Relaxed surfaces of Sn5Se6 (R-3m)

Miller indices refer to the conventional cell with roughly a = 4.1 Å, c = 59.3 Å. A slab's termination, or an adsorbate's site, needn't be the most stable one. Unless it was free, the lattice is the bulk crystal's, which may come from another functional.

A (0001) slab (6 Se and 5 Sn atoms), relaxed in r2SCAN+rVV10:
11
Lattice="4.0946 0 0 -2.0473 3.546 0 0 0 31.6528" pbc="T T F"
Se 0 0 7.154
Sn 2.047 1.182 8.579
Se 0 2.364 10.684
Sn 0 0 12.251
Se 2.047 1.182 14.129
Sn 0 2.364 15.826
Se 0 0 17.524
Sn 2.047 1.182 19.402
Se 0 2.364 20.969
Sn 0 0 23.074
Se 2.047 1.182 24.499

A (0001) slab with CO added as an adsorbate (1 C, 1 O, 18 Se and 15 Sn atoms), relaxed in r2SCAN+rVV10 with the first 18 atoms held:
35
Lattice="0 7.0921 0 -6.1419 3.546 0 0 0 31.6528" pbc="T T F"
Se 0 0 5.904
Se -2.047 3.546 5.904
Se -4.095 7.092 5.904
Sn -2.047 1.182 7.329
Sn -4.095 4.728 7.329
Sn 0 4.728 7.329
Se -4.095 2.364 9.434
Se 0 2.364 9.434
Se -2.047 5.91 9.434
Sn 0 0 11.001
Sn -2.047 3.546 11.001
Sn -4.095 7.092 11.001
Se -2.047 1.182 12.879
Se -4.095 4.728 12.879
Se 0 4.728 12.879
Sn -4.095 2.364 14.576
Sn 0 2.364 14.576
Sn -2.047 5.91 14.576
Se 0 0 16.257
Se -2.048 3.547 16.262
Se -4.095 7.093 16.262
Sn -2.047 1.182 18.183
Sn -4.095 4.728 18.182
Sn 0 4.729 18.182
Se -4.091 2.363 19.742
Se 0 2.368 19.743
Se -2.052 5.908 19.742
Sn -2.042 3.548 21.881
Sn -4.101 7.095 21.881
Sn -0.001 7.088 21.898
Se -2.059 1.189 23.31
Se -4.083 4.734 23.309
Se -0.001 4.718 23.321
C -6.136 4.172 26.121
O -6.137 5.165 26.654
